Relaxed surfaces of NbTe3 (Cmcm)

Miller indices refer to the conventional cell with roughly a = 3.6 Å, b = 13.7 Å, c = 8.7 Å. A slab's termination, or an adsorbate's site, needn't be the most stable one. Unless it was free, the lattice is the bulk crystal's, which may come from another functional.

A (010) slab (4 Nb and 12 Te atoms), relaxed in r2SCAN+rVV10:
16
Lattice="3.6376 0 0 0 8.7095 0 0 0 26.135" pbc="T T F"
Te 0 6.532 7.408
Te 1.819 0.554 8.284
Te 1.819 3.801 8.284
Nb 1.819 6.532 9.534
Nb 0 2.177 9.818
Te 0 4.927 11.07
Te 0 8.138 11.07
Te 1.819 2.177 11.942
Te 1.819 6.532 14.193
Te 0 0.572 15.065
Te 0 3.783 15.065
Nb 0 6.532 16.317
Nb 1.819 2.177 16.601
Te 1.819 4.909 17.851
Te 1.819 8.156 17.851
Te 0 2.177 18.727
